Relaxed structures: P42/mnm MgF2(101) on R-3 ZnPdF6(11-20)

3 cells of MgF2(101) on 2 of ZnPdF6(11-20), with [11-1] along [2-201]; the film is strained by +2.2% and −0.8% in the plane and −0.4% along its normal. The learned potential PET-MAD placed the film on the substrate, for up to three pairs of terminations. DFT then relaxed up to 6 Å on each side of the interface, with the rest of the substrate held and the rest of the film rigid, and the same atoms of each slab alone.

The interface (192 F, 48 Mg, 16 Pd and 16 Zn atoms), relaxed in r2SCAN+rVV10:
272
Lattice="0.921 7.1694 0 -10.6932 0 0 0 0 53.76" pbc="T T F"
F -8.085 6.743 6.769
F -2.738 6.743 6.769
F -5.53 6.721 7.432
F -0.183 6.721 7.432
F -7.851 1.882 7.667
F -2.504 1.882 7.667
Pd -8.032 0.023 8.28
Pd -2.686 0.023 8.28
Zn -7.466 3.45 8.682
Zn -2.12 3.45 8.682
F -7.313 5.343 8.888
F -1.966 5.343 8.888
F -9.684 0.542 9.205
F -4.338 0.542 9.205
F -5.661 3.037 9.21
F -0.314 3.037 9.21
F -7.038 0.551 9.9
F -1.691 0.551 9.9
F -9.896 5.3 10.083
F -4.55 5.3 10.083
F -8.527 2.975 10.205
F -3.18 2.975 10.205
Zn -5.357 0.019 10.803
Zn -0.01 0.019 10.803
Pd -10.212 3.586 10.894
Pd -4.865 3.586 10.894
F -5.173 1.85 11.647
F 0.174 1.85 11.647
F -6.565 4.151 11.579
F -1.219 4.151 11.579
F -8.076 6.602 11.715
F -2.729 6.602 11.715
F -5.447 6.62 12.45
F -0.1 6.62 12.45
F -7.792 1.754 12.514
F -2.445 1.754 12.514
F -9.32 4.157 12.481
F -3.973 4.157 12.481
Pd -8.02 0 13.274
Pd -2.673 0 13.274
Zn -7.559 3.585 13.274
Zn -2.213 3.585 13.274
F -7.335 5.423 14.041
F -1.988 5.423 14.041
F -9.678 0.557 14.07
F -4.332 0.557 14.07
F -5.846 3.011 14.143
F -0.5 3.011 14.143
F -7.06 0.573 14.837
F -1.713 0.573 14.837
F -8.574 3.027 14.91
F -3.228 3.027 14.91
F -9.996 5.331 14.939
F -4.65 5.331 14.939
Zn -5.347 0 15.706
Zn 0 0 15.706
Pd -4.886 3.585 15.706
Pd 0.461 3.585 15.706
F -5.122 1.838 16.473
F 0.224 1.838 16.473
F -6.545 4.142 16.502
F -1.198 4.142 16.502
F -8.059 6.596 16.575
F -2.713 6.596 16.575
F -9.272 4.158 17.269
F -3.926 4.158 17.269
F -5.441 6.612 17.343
F -0.094 6.612 17.343
F -7.784 1.746 17.371
F -2.437 1.746 17.371
Pd -8.02 0 18.138
Pd -2.673 0 18.138
Zn -7.559 3.585 18.138
Zn -2.213 3.585 18.138
F -9.678 0.557 18.934
F -4.332 0.557 18.934
F -7.335 5.423 18.906
F -1.988 5.423 18.906
F -5.846 3.011 19.007
F -0.5 3.011 19.007
F -7.06 0.573 19.701
F -1.713 0.573 19.701
F -8.574 3.027 19.775
F -3.228 3.027 19.775
F -9.996 5.331 19.803
F -4.65 5.331 19.803
Zn -5.347 0 20.57
Zn 0 0 20.57
Pd -4.886 3.585 20.57
Pd 0.461 3.585 20.57
F -10.445 1.833 21.339
F -5.127 1.847 21.331
F -6.541 4.149 21.346
F -1.201 4.104 21.388
F -8.046 6.589 21.43
F -2.669 6.871 21.463
F -3.896 4.123 22.111
F -9.224 4.174 22.079
F -7.797 1.68 22.23
F -5.423 6.645 22.227
F -0.163 6.549 22.251
F -2.116 1.731 22.573
Zn -7.534 3.518 22.963
Pd -7.11 7.113 23.013
Zn -2.15 3.616 23.089
Pd -1.772 7.147 23.128
F -5.801 2.932 23.746
F -7.316 5.35 23.708
F -2.435 5.473 23.689
F -9.717 0.359 23.845
F -4.294 0.608 23.998
F -0.379 4.192 23.97
F -8.76 2.812 24.344
F -7.17 0.502 24.664
F -3.168 3.148 24.703
F -4.815 5.428 24.66
F -1.829 0.017 24.863
Pd -4.966 3.638 25.334
F -0.415 1.969 25.375
Zn -5.451 0.024 25.519
Pd -10.093 3.576 25.484
F -9.2 5.301 25.47
Zn -10.663 0.02 25.558
F -6.655 4.125 25.955
F -4.961 1.886 26.18
F -0.652 4.423 26.646
F -9.179 2.632 26.877
F -4.198 4.291 26.915
F -10.562 0.131 27.513
F -4.592 7.023 27.465
F -1.708 2.301 27.96
F -6.659 2.48 28.025
F -8.431 4.882 27.978
F -2.537 5.362 28.203
Mg -5.045 1.744 28.543
Mg -8.361 3.085 28.601
Mg -1.164 4.089 28.568
Mg -4.415 5.339 28.614
Mg -1.576 0.567 28.667
Mg -8.075 6.536 28.713
F -3.452 0.758 29.26
F -8.462 1.106 29.335
F -6.274 5.707 29.295
F -0.358 5.883 29.318
F -10.197 3.254 29.363
F -4.405 3.441 29.361
F -5.736 1.129 30.302
F -0.722 0.942 30.375
F -7.583 3.356 30.415
F -1.817 3.612 30.41
F -3.808 5.724 30.461
F -8.613 6.008 30.49
Mg -4.127 0.291 31.127
Mg -7.517 1.495 31.097
Mg -0.201 2.705 31.126
Mg -3.617 3.872 31.138
Mg -6.979 5.084 31.126
Mg 0.246 6.258 31.161
F -9.292 1.794 31.906
F -3.556 2.021 31.882
F -5.41 4.162 31.909
F 0.318 4.429 31.92
F -1.568 6.572 31.866
F -6.476 6.826 31.892
F -6.671 1.899 32.875
F -0.949 2.135 32.889
F -2.808 4.286 32.908
F -7.754 4.549 32.903
F -9.655 6.686 32.923
F -3.889 6.932 32.916
Mg -6.61 0.06 33.667
Mg -10.022 1.255 33.668
Mg -2.739 2.45 33.667
Mg -6.15 3.644 33.668
Mg -9.56 4.839 33.667
Mg -2.279 6.034 33.668
F -8.396 0.377 34.433
F -2.683 0.606 34.433
F -4.525 2.766 34.433
F -9.504 2.995 34.433
F -0.654 5.156 34.433
F -5.633 5.385 34.433
F -5.774 0.454 35.419
F -0.057 0.685 35.418
F -1.903 2.844 35.419
F -6.879 3.075 35.418
F -8.725 5.234 35.419
F -3.008 5.465 35.418
Mg -1.844 0.999 36.184
Mg -5.255 2.194 36.184
Mg -8.665 3.389 36.184
Mg -1.384 4.584 36.184
Mg -4.794 5.779 36.184
Mg -8.206 6.974 36.184
F -3.63 1.316 36.95
F -8.609 1.545 36.949
F 0.242 3.706 36.95
F -4.738 3.935 36.949
F -6.58 6.096 36.95
F -0.866 6.325 36.949
F -1.008 1.394 37.935
F -5.984 1.625 37.934
F -7.83 3.784 37.935
F -2.113 4.014 37.934
F -3.958 6.174 37.935
F -8.934 6.404 37.934
Mg -4.36 0.744 38.7
Mg -7.77 1.939 38.7
Mg -0.489 3.134 38.7
Mg -3.899 4.329 38.7
Mg -7.311 5.524 38.7
Mg -0.027 6.719 38.7
F -7.714 0.095 39.465
F -9.557 2.256 39.466
F -3.843 2.485 39.465
F -5.685 4.646 39.466
F 0.029 4.875 39.465
F -1.814 7.036 39.466
F -5.089 0.175 40.45
F -6.935 2.334 40.452
F -1.218 2.564 40.45
F -3.063 4.724 40.452
F -8.039 4.954 40.45
F 0.808 7.113 40.452
Mg -6.875 0.489 41.216
Mg -10.287 1.684 41.216
Mg -3.004 2.879 41.216
Mg -6.415 4.074 41.216
Mg -9.826 5.269 41.216
Mg -2.544 6.464 41.216
F -8.662 0.806 41.982
F -2.948 1.035 41.982
F -4.79 3.196 41.982
F -9.769 3.425 41.982
F -0.919 5.586 41.982
F -5.898 5.814 41.982
F -6.055 0.901 42.978
F -0.331 1.134 42.977
F -2.184 3.291 42.978
F -7.153 3.523 42.977
F -9.006 5.68 42.978
F -3.282 5.913 42.977
Mg -9.422 0.243 43.744
Mg -2.104 1.46 43.745
Mg -5.551 2.633 43.744
Mg -8.926 3.85 43.745
Mg -1.679 5.022 43.744
Mg -5.055 6.24 43.745
F -3.91 1.769 44.458
F -8.885 1.995 44.456
F -0.039 4.159 44.458
F -5.013 4.385 44.456
F -6.86 6.549 44.458
F -1.142 6.775 44.456
F -1.294 1.844 45.566
F -6.256 2.082 45.567
F -8.115 4.234 45.566
F -2.385 4.472 45.567
F -4.244 6.624 45.566
F -9.207 6.861 45.567
Mg -4.5 1.234 46.238
Mg -8.146 2.285 46.238
Mg -0.628 3.624 46.238
Mg -4.274 4.675 46.238
Mg -7.45 6.014 46.238
Mg -0.403 7.065 46.238
F -3.015 0.349 47.026
F -8.023 0.56 47.025
F -9.837 2.739 47.026
F -4.151 2.95 47.025
F -5.966 5.128 47.026
F -0.28 5.339 47.025

The strained slab of P42/mnm MgF2(101) alone (96 F and 48 Mg atoms), relaxed in r2SCAN+rVV10:
144
Lattice="0.921 7.1694 0 -10.6932 0 0 0 0 33.6" pbc="T T F"
F -10.477 0.201 7.22
F -1.608 2.376 7.22
F -6.605 2.592 7.219
F -8.43 4.765 7.22
F -2.734 4.981 7.22
F -4.558 7.155 7.22
Mg -1.477 0.648 7.993
Mg -5.12 1.699 7.993
Mg -8.298 3.037 7.993
Mg -1.249 4.089 7.993
Mg -4.427 5.428 7.993
Mg -8.071 6.478 7.993
F -3.363 0.844 8.669
F -8.325 1.084 8.67
F -10.184 3.235 8.67
F -4.452 3.474 8.669
F -6.313 5.623 8.669
F -0.581 5.863 8.67
F -0.742 0.935 9.778
F -5.707 1.171 9.778
F -7.564 3.325 9.778
F -1.835 3.561 9.778
F -3.692 5.715 9.777
F -8.657 5.95 9.778
Mg -4.067 0.297 10.487
Mg -7.518 1.467 10.487
Mg -0.195 2.687 10.487
Mg -3.646 3.857 10.487
Mg -7.017 5.077 10.487
Mg 0.225 6.247 10.487
F -9.293 1.788 11.259
F -3.558 2.028 11.259
F -5.422 4.178 11.259
F 0.314 4.418 11.258
F -1.551 6.568 11.259
F -6.509 6.808 11.259
F -6.691 1.893 12.257
F -0.947 2.139 12.256
F -2.82 4.283 12.256
F -7.769 4.529 12.256
F -9.642 6.673 12.257
F -3.897 6.919 12.256
Mg -6.617 0.053 13.027
Mg -10.029 1.248 13.027
Mg -2.746 2.443 13.027
Mg -6.157 3.638 13.027
Mg -9.567 4.833 13.027
Mg -2.286 6.027 13.027
F -8.403 0.37 13.793
F -2.689 0.599 13.792
F -4.532 2.76 13.793
F -9.511 2.989 13.792
F -0.66 5.149 13.793
F -5.64 5.378 13.792
F -5.781 0.448 14.778
F -0.064 0.678 14.777
F -1.91 2.837 14.778
F -6.886 3.068 14.777
F -8.732 5.227 14.778
F -3.015 5.458 14.777
Mg -1.851 0.993 15.543
Mg -5.262 2.188 15.543
Mg -8.672 3.382 15.543
Mg -1.391 4.577 15.543
Mg -4.801 5.772 15.543
Mg -8.212 6.967 15.543
F -3.637 1.31 16.309
F -8.616 1.538 16.308
F 0.235 3.7 16.309
F -4.745 3.928 16.308
F -6.587 6.089 16.309
F -0.873 6.318 16.308
F -1.015 1.387 17.294
F -5.991 1.618 17.293
F -7.837 3.777 17.294
F -2.12 4.008 17.293
F -3.965 6.167 17.294
F -8.941 6.397 17.293
Mg -4.367 0.738 18.059
Mg -7.777 1.933 18.059
Mg -0.496 3.127 18.059
Mg -3.906 4.322 18.059
Mg -7.317 5.517 18.059
Mg -0.034 6.712 18.059
F -7.721 0.088 18.825
F -9.563 2.249 18.825
F -3.85 2.478 18.825
F -5.692 4.639 18.825
F 0.022 4.868 18.825
F -1.821 7.029 18.825
F -5.096 0.168 19.809
F -6.942 2.327 19.811
F -1.224 2.558 19.809
F -3.07 4.717 19.811
F -8.046 4.947 19.809
F 0.801 7.107 19.811
Mg -6.882 0.482 20.575
Mg -10.294 1.677 20.575
Mg -3.011 2.872 20.575
Mg -6.422 4.067 20.575
Mg -9.832 5.262 20.575
Mg -2.551 6.457 20.575
F -8.668 0.799 21.341
F -2.954 1.028 21.341
F -4.797 3.189 21.341
F -9.776 3.418 21.341
F -0.926 5.579 21.341
F -5.905 5.808 21.341
F -6.062 0.894 22.337
F -0.338 1.127 22.336
F -2.191 3.284 22.337
F -7.16 3.517 22.336
F -9.013 5.674 22.337
F -3.289 5.907 22.336
Mg -9.429 0.236 23.104
Mg -2.111 1.453 23.104
Mg -5.558 2.626 23.104
Mg -8.933 3.843 23.104
Mg -1.686 5.016 23.104
Mg -5.061 6.233 23.104
F -3.917 1.762 23.817
F -8.892 1.988 23.815
F -0.046 4.152 23.817
F -5.02 4.378 23.815
F -6.867 6.542 23.817
F -1.149 6.768 23.815
F -1.3 1.838 24.925
F -6.263 2.075 24.926
F -8.122 4.228 24.925
F -2.392 4.465 24.926
F -4.251 6.617 24.925
F -9.214 6.855 24.926
Mg -4.507 1.227 25.597
Mg -8.152 2.279 25.597
Mg -0.635 3.617 25.597
Mg -4.281 4.668 25.597
Mg -7.457 6.007 25.597
Mg -0.41 7.058 25.597
F -3.022 0.342 26.385
F -8.029 0.553 26.384
F -9.844 2.732 26.385
F -4.158 2.943 26.384
F -5.972 5.122 26.385
F -0.287 5.333 26.384
